Relaxed structures: Fm-3m Ir(110) on I-43m Pd16S7(110)

6 cells of Ir(110) on 1 of Pd16S7(110), with [1-10] along [1-1-1]; the film is strained by −4.6% and −4.6% in the plane and +3.8% along its normal. The learned potential PET-MAD placed the film on the substrate, for up to three pairs of terminations. DFT then relaxed up to 6 Å on each side of the interface, with the rest of the substrate held and the rest of the film rigid, and the same atoms of each slab alone.

The interface (Ir54Pd32S14), relaxed in r2SCAN+rVV10:
100
Lattice="7.7564 0 0 -2.5854 7.3128 0 0 0 38.4" pbc="T T F"
S 6.956 2.208 7.316
S 2.658 3.763 7.257
S -0.24 7.3 7.317
Pd 4.835 3.132 7.466
Pd 1.336 5.606 7.463
Pd 6.001 0.082 7.63
Pd -1.923 5.687 7.627
Pd 0.663 0.944 8.793
Pd 3.78 0.909 8.874
Pd -0.401 3.869 8.874
S 4.368 6.177 9.349
Pd 2.203 3.114 9.406
Pd 4.729 3.994 10.03
Pd 2.188 5.788 10.028
S 5.128 1.803 10.498
S -0.008 5.434 10.499
Pd 2.156 0.304 11.035
Pd -0.433 2.133 11.036
Pd 4.744 6.708 11.55
S 1.774 2.511 11.65
Pd 4.744 0.273 12.118
Pd -1.324 4.563 12.118
Pd 3.185 4.505 12.219
Pd 0.804 3.654 13.642
S 1.763 5.917 13.649
Pd 6.42 1.834 13.654
Pd 3.214 1.948 13.661
S 4.993 3.649 13.66
Pd -0.412 6.712 13.669
S 5.148 7.293 13.716
Pd -1.382 4.615 15.221
Pd 4.806 0.169 15.26
Pd 3.288 4.562 15.269
S 1.955 2.65 15.527
Pd 4.805 6.768 15.911
Pd -0.221 2.357 16.105
Pd 2.242 0.506 16.29
S 0.017 5.652 16.656
S 5.463 1.731 16.762
Pd 4.684 3.731 17.557
Pd 2.076 5.637 17.577
Pd 1.93 2.89 17.812
S 4.429 5.923 18.079
Pd 4.122 0.909 18.438
Pd 7.112 1.008 18.441
Pd -0.517 4.443 18.468
Ir -1.953 6.338 19.902
Ir 5.77 2.746 20.015
Ir 3.171 6.383 19.995
Ir 0.64 2.708 20.08
Ir 3.208 2.751 20.063
Ir 0.611 6.365 20.054
Ir 1.9 0.866 21.352
Ir 4.484 0.89 21.397
Ir 7.087 0.88 21.376
Ir -0.689 4.542 21.396
Ir 1.908 4.552 21.387
Ir 4.49 4.562 21.382
Ir 0.613 2.707 22.802
Ir 3.199 2.721 22.792
Ir 5.779 2.715 22.814
Ir -1.969 6.377 22.805
Ir 0.609 6.369 22.832
Ir 3.201 6.386 22.798
Ir 1.906 0.897 24.234
Ir 4.492 0.891 24.222
Ir 7.079 0.89 24.225
Ir -0.679 4.548 24.22
Ir 1.91 4.539 24.228
Ir 4.49 4.548 24.227
Ir 0.613 2.72 25.651
Ir 3.199 2.72 25.651
Ir 5.784 2.72 25.651
Ir -1.972 6.376 25.651
Ir 0.613 6.376 25.651
Ir 3.198 6.376 25.651
Ir 1.907 0.892 27.016
Ir 4.493 0.892 27.016
Ir 7.078 0.892 27.016
Ir -0.678 4.548 27.016
Ir 1.907 4.548 27.016
Ir 4.493 4.548 27.016
Ir 0.616 2.72 28.435
Ir 3.201 2.72 28.435
Ir 5.786 2.72 28.435
Ir -1.97 6.376 28.435
Ir 0.615 6.376 28.435
Ir 3.201 6.376 28.435
Ir 1.911 0.891 29.875
Ir 4.497 0.891 29.875
Ir 7.082 0.891 29.875
Ir -0.674 4.548 29.875
Ir 1.911 4.548 29.875
Ir 4.497 4.548 29.875
Ir 0.621 2.719 31.178
Ir 3.207 2.719 31.178
Ir 5.792 2.719 31.178
Ir -1.964 6.375 31.178
Ir 0.621 6.375 31.178
Ir 3.206 6.375 31.178

The strained slab of Fm-3m Ir(110) alone (Ir54), relaxed in r2SCAN+rVV10:
54
Lattice="7.7564 0 0 -2.5854 7.3128 0 0 0 25.6" pbc="T T F"
Ir 0.615 2.717 7.24
Ir 3.2 2.717 7.24
Ir 5.785 2.717 7.24
Ir -1.971 6.374 7.24
Ir 0.615 6.373 7.24
Ir 3.2 6.373 7.24
Ir 1.907 0.889 8.535
Ir 4.493 0.889 8.535
Ir 7.078 0.889 8.535
Ir -0.678 4.545 8.535
Ir 1.907 4.545 8.536
Ir 4.493 4.545 8.535
Ir 0.615 2.717 9.995
Ir 3.201 2.717 9.995
Ir 5.786 2.717 9.995
Ir -1.97 6.374 9.994
Ir 0.615 6.374 9.995
Ir 3.201 6.374 9.994
Ir 1.908 0.889 11.399
Ir 4.494 0.889 11.399
Ir 7.079 0.889 11.399
Ir -0.677 4.545 11.399
Ir 1.908 4.545 11.398
Ir 4.494 4.545 11.399
Ir 0.616 2.717 12.81
Ir 3.201 2.717 12.81
Ir 5.786 2.717 12.81
Ir -1.97 6.373 12.81
Ir 0.615 6.373 12.81
Ir 3.201 6.373 12.81
Ir 1.91 0.889 14.175
Ir 4.495 0.889 14.175
Ir 7.081 0.889 14.175
Ir -0.676 4.545 14.175
Ir 1.91 4.545 14.175
Ir 4.495 4.545 14.175
Ir 0.618 2.717 15.595
Ir 3.204 2.717 15.595
Ir 5.789 2.717 15.595
Ir -1.967 6.373 15.595
Ir 0.618 6.373 15.595
Ir 3.203 6.373 15.595
Ir 1.914 0.888 17.034
Ir 4.499 0.888 17.034
Ir 7.085 0.888 17.034
Ir -0.672 4.545 17.034
Ir 1.914 4.545 17.034
Ir 4.499 4.545 17.034
Ir 0.624 2.716 18.338
Ir 3.209 2.716 18.338
Ir 5.794 2.716 18.338
Ir -1.962 6.372 18.338
Ir 0.623 6.372 18.338
Ir 3.209 6.372 18.338

The interface (Ir54Pd32S14), relaxed in r2SCAN+rVV10:
100
Lattice="7.7564 0 0 -2.5854 7.3128 0 0 0 38.4" pbc="T T F"
Pd 0.542 0.77 7.13
Pd 3.704 0.82 7.188
Pd -0.457 3.764 7.19
S 4.38 6.198 7.408
Pd 2.138 3.016 7.812
Pd 4.721 4.003 8.079
Pd 2.197 5.784 8.082
S 5.205 1.847 8.473
S 0.001 5.52 8.479
Pd 2.097 0.311 9.288
Pd -0.41 2.081 9.29
Pd 4.67 6.606 9.696
S 1.755 2.487 9.977
Pd 4.748 0.34 10.163
Pd -1.269 4.586 10.169
Pd 3.136 4.433 10.303
Pd 6.428 1.842 11.83
Pd 3.206 1.926 11.82
Pd 0.748 3.666 11.825
S 5.028 3.682 11.764
S 1.785 5.975 11.759
Pd -0.419 6.679 11.828
S 5.14 7.279 11.808
Pd 3.185 4.505 13.279
Pd 4.744 0.273 13.38
Pd -1.324 4.563 13.38
S 1.862 2.555 13.898
Pd 4.763 6.713 13.966
Pd -0.363 2.164 14.383
Pd 2.203 0.344 14.481
S 5.224 1.826 14.936
S -0.024 5.46 15.017
Pd 4.702 3.961 15.492
Pd 2.164 5.792 15.49
Pd 2.164 3.114 16.146
S 4.323 6.133 16.177
Pd 0.558 0.875 16.586
Pd 3.962 0.965 16.621
Pd -0.488 3.806 16.552
Pd -1.865 5.744 17.924
Pd 0.961 5.656 17.914
S 6.836 2.1 18.035
S 2.308 0.281 18.053
Pd 4.735 3.136 18.154
Pd 3.379 7.137 18.422
S 2.447 3.455 18.475
Ir 2.199 1.54 19.939
Ir -0.404 1.532 20.143
Ir 2.228 5.109 20.128
Ir 4.771 1.49 20.203
Ir -0.393 5.107 20.154
Ir 4.797 5.088 20.174
Ir -1.664 6.986 21.428
Ir 0.885 6.972 21.434
Ir 0.92 3.288 21.517
Ir 3.479 3.289 21.544
Ir 6.077 3.311 21.547
Ir 3.495 6.954 21.505
Ir -0.376 1.46 22.909
Ir 4.779 1.456 22.913
Ir 4.787 5.148 22.918
Ir -0.389 5.156 22.906
Ir 2.189 5.153 22.915
Ir 2.193 1.462 22.958
Ir 0.901 3.312 24.34
Ir 3.495 3.311 24.343
Ir 3.492 6.965 24.35
Ir 6.076 3.305 24.35
Ir -1.68 6.956 24.368
Ir 0.907 6.957 24.365
Ir -0.386 1.477 25.776
Ir 2.199 1.477 25.776
Ir 4.784 1.477 25.776
Ir -0.386 5.133 25.776
Ir 2.199 5.133 25.776
Ir 4.784 5.133 25.776
Ir 0.908 3.305 27.141
Ir 3.493 3.305 27.141
Ir 6.079 3.305 27.141
Ir -1.678 6.962 27.141
Ir 0.908 6.962 27.141
Ir 3.493 6.962 27.141
Ir -0.384 1.477 28.56
Ir 2.202 1.477 28.56
Ir 4.787 1.477 28.56
Ir -0.384 5.133 28.56
Ir 2.202 5.133 28.56
Ir 4.787 5.133 28.56
Ir 0.912 3.305 30
Ir 3.497 3.305 30
Ir 6.083 3.305 30
Ir -1.674 6.961 30
Ir 0.912 6.961 30
Ir 3.497 6.961 30
Ir -0.378 1.476 31.304
Ir 2.207 1.476 31.304
Ir 4.793 1.476 31.304
Ir -0.378 5.132 31.304
Ir 2.207 5.132 31.304
Ir 4.792 5.132 31.304
